Relaxed crystal structures

Na6ScTa3Si6O24 (P1), relaxed in r2SCAN:
{"group": "P1", "cell": {"a": 8.949, "b": 8.979, "c": 8.986, "alpha": 119.52, "beta": 90.52, "gamma": 119.86}, "sites": [["Na", "1a", 0, 0, 0], ["Na", "1a", 0.1276, 0.5396, 0.3017], ["Na", "1a", 0.2431, 0.0368, 0.5523], ["Na", "1a", 0.3723, 0.6785, 1.0207], ["Na", "1a", 0.6148, 0.5256, 0.7881], ["Na", "1a", 0.8763, 0.4211, 0.5544], ["Sc", "1a", 0.2668, 0.8254, 0.7234], ["Ta", "1a", 0.4786, 0.2505, 0.3519], ["Ta", "1a", 0.759, 0.8216, 0.2251], ["Ta", "1a", 0.9725, 0.2453, 0.8546], ["Si", "1a", 0.0748, 0.7409, 0.0337], ["Si", "1a", 0.1623, 0.3256, 0.5436], ["Si", "1a", 0.3691, 0.3233, 0.026], ["Si", "1a", 0.573, 0.0251, 0.5248], ["Si", "1a", 0.6645, 0.0461, 0.0479], ["Si", "1a", 0.8601, 0.7422, 0.5429], ["O", "1a", 0.0296, 0.7257, 0.5278], ["O", "1a", 0.0679, 0.5486, 0.0175], ["O", "1a", 0.0774, 0.7394, 0.8549], ["O", "1a", 0.1447, 0.3303, 0.7279], ["O", "1a", 0.1614, 0.5027, 0.5452], ["O", "1a", 0.1894, 0.3316, 0.0353], ["O", "1a", 0.2618, 0.9567, 0.2068], ["O", "1a", 0.3261, 0.1206, 0.8425], ["O", "1a", 0.3409, 0.3226, 0.517], ["O", "1a", 0.3939, 0.869, 0.5406], ["O", "1a", 0.4182, 0.3162, 0.1993], ["O", "1a", 0.4691, 0.8885, 0.8944], ["O", "1a", 0.5298, 0.5339, 0.0435], ["O", "1a", 0.5561, 0.2018, 0.5313], ["O", "1a", 0.5996, 0.8992, 0.3336], ["O", "1a", 0.6482, 0.1935, 0.2404], ["O", "1a", 0.6926, 0.5458, 0.5388], ["O", "1a", 0.7149, 0.8969, 0.0566], ["O", "1a", 0.769, 0.1633, 0.686], ["O", "1a", 0.7902, 0.7408, 0.3744], ["O", "1a", 0.8387, 0.2013, 0.0174], ["O", "1a", 0.8939, 0.7319, 0.0713], ["O", "1a", 0.9119, 0.9611, 0.7274], ["O", "1a", 0.9826, 0.0988, 0.377]]}

Na3HfNbSi3O12 (Cc), relaxed in r2SCAN:
{"group": "Cc", "cell": {"a": 15.646, "b": 9.054, "c": 8.981, "beta": 124.98}, "sites": [["Na", "4a", 0, 0.0628, 0], ["Na", "4a", 0.0755, 0.272, 0.7553], ["Na", "4a", 0.3187, 0.1135, 1.0049], ["Hf", "4a", 0.4253, 0.2484, 0.8268], ["Nb", "4a", 0.2162, 0.2542, 0.196], ["Si", "4a", 0.1763, 0.1044, 0.5183], ["Si", "4a", 0.3208, 0.4571, 1.021], ["Si", "4a", 0.4646, 0.1082, 0.5], ["O", "4a", 0.0647, 0.3089, 1.0241], ["O", "4a", 0.0756, 0.169, 0.5022], ["O", "4a", 0.1698, 0.0771, 1.0204], ["O", "4a", 0.1834, 0.1422, 0.3447], ["O", "4a", 0.2331, 0.3537, 1.0137], ["O", "4a", 0.262, 0.4242, 0.349], ["O", "4a", 0.2794, 0.1624, 0.7036], ["O", "4a", 0.3595, 0.173, 0.3107], ["O", "4a", 0.3871, 0.4499, 0.7054], ["O", "4a", 0.4016, 0.3516, 1.0139], ["O", "4a", 0.4536, 0.1562, 0.66], ["O", "4a", 0.473, 0.0685, 1.0033]]}
